Relaxed surfaces of Nb3AlC2 (P63/mmc)

Miller indices refer to the conventional cell with roughly a = 3.1 Å, c = 19.2 Å. A slab's termination, or an adsorbate's site, needn't be the most stable one. Unless it was free, the lattice is the bulk crystal's, which may come from another functional.

A (0001) slab (2 Al, 4 C and 6 Nb atoms), relaxed in RPBE with the first 6 atoms held:
12
Lattice="3.1355 0 0 -1.5678 2.7155 0 0 0 31.8424" pbc="T T F"
Al 0 0 6.15
Nb 0 1.81 8.396
C 1.568 0.905 9.638
Nb 0 0 10.972
C 0 1.81 12.303
Nb 1.568 0.905 13.539
Al 0 0 15.81
Nb 1.568 0.905 18.064
C 0 1.81 19.289
Nb 0 0 20.627
C 1.568 0.905 21.985
Nb 0 1.81 23.13

A (0001) slab with OH added as an adsorbate (8 Al, 16 C, 1 H, 24 Nb and 1 O atoms), relaxed in RPBE with the first 24 atoms held:
50
Lattice="6.2711 0 0 -3.1355 5.4309 0 0 0 31.8424" pbc="T T F"
Al 0 0 6.15
Al 3.136 0 6.15
Al -1.568 2.715 6.15
Al 1.568 2.715 6.15
Nb 0 1.81 8.396
Nb 3.136 1.81 8.396
Nb -1.568 4.526 8.396
Nb 1.568 4.526 8.396
C 1.568 0.905 9.638
C 4.703 0.905 9.638
C 0 3.621 9.638
C 3.136 3.621 9.638
Nb 0 0 10.972
Nb 3.136 0 10.972
Nb -1.568 2.715 10.972
Nb 1.568 2.715 10.972
C 0 1.81 12.303
C 3.136 1.81 12.303
C -1.568 4.526 12.303
C 1.568 4.526 12.303
Nb 1.568 0.905 13.539
Nb 4.703 0.905 13.539
Nb 0 3.621 13.539
Nb 3.136 3.621 13.539
Al 0.002 0 15.809
Al 3.131 0 15.809
Al 1.566 2.71 15.809
Al 4.702 2.713 15.807
Nb 1.565 0.901 18.071
Nb 4.7 0.901 18.061
Nb -0.003 3.617 18.061
Nb 3.132 3.617 18.061
C -0.004 1.807 19.296
C 3.133 1.807 19.296
C -1.571 4.521 19.296
C 1.565 4.522 19.288
Nb 1.565 2.725 20.629
Nb 4.7 2.712 20.62
Nb 0.008 5.42 20.629
Nb 3.121 5.42 20.629
C 1.565 0.901 21.945
C 4.7 0.889 22.002
C 0.007 3.623 22.002
C 3.122 3.623 22.002
Nb 1.565 4.522 23.143
Nb -0.001 1.805 23.159
Nb 3.131 1.805 23.159
Nb -1.571 4.524 23.159
O 1.565 0.901 24.565
H 1.564 0.901 25.532

A (0001) slab with OH added as an adsorbate (8 Al, 16 C, 1 H, 24 Nb and 1 O atoms), relaxed in RPBE with the first 24 atoms held:
50
Lattice="6.2711 0 0 -3.1355 5.4309 0 0 0 31.8424" pbc="T T F"
Nb 0 1.81 6.199
Nb 3.136 1.81 6.199
Nb -1.568 4.526 6.199
Nb 1.568 4.526 6.199
C 1.568 0.905 7.346
C 4.703 0.905 7.346
C 0 3.621 7.346
C 3.136 3.621 7.346
Nb 0 0 8.703
Nb 3.136 0 8.703
Nb -1.568 2.715 8.703
Nb 1.568 2.715 8.703
C 0 1.81 10.039
C 3.136 1.81 10.039
C -1.568 4.526 10.039
C 1.568 4.526 10.039
Nb 1.568 0.905 11.275
Nb 4.703 0.905 11.275
Nb 0 3.621 11.275
Nb 3.136 3.621 11.275
Al 0 0 13.539
Al 3.136 0 13.539
Al -1.568 2.715 13.539
Al 1.568 2.715 13.539
Nb 1.567 0.908 15.807
Nb 4.704 0.908 15.807
Nb 0 3.624 15.808
Nb 3.136 3.622 15.811
C 0 1.813 17.039
C 3.136 1.811 17.037
C -1.567 4.53 17.037
C 1.567 4.53 17.037
Nb 0 0.003 18.368
Nb 3.136 0.007 18.364
Nb -1.568 2.718 18.371
Nb 1.568 2.718 18.371
C 1.582 0.906 19.705
C 4.689 0.906 19.705
C 0 3.616 19.7
C 3.136 3.634 19.705
Nb 0 1.788 20.94
Nb 3.136 1.838 20.944
Nb -1.553 4.522 20.929
Nb 1.553 4.522 20.929
Al 3.136 5.359 23.139
Al 3.136 0.203 23.159
Al -1.403 2.748 23.185
Al 1.403 2.748 23.185
O 0 2.871 24.554
H 0 3.644 25.157
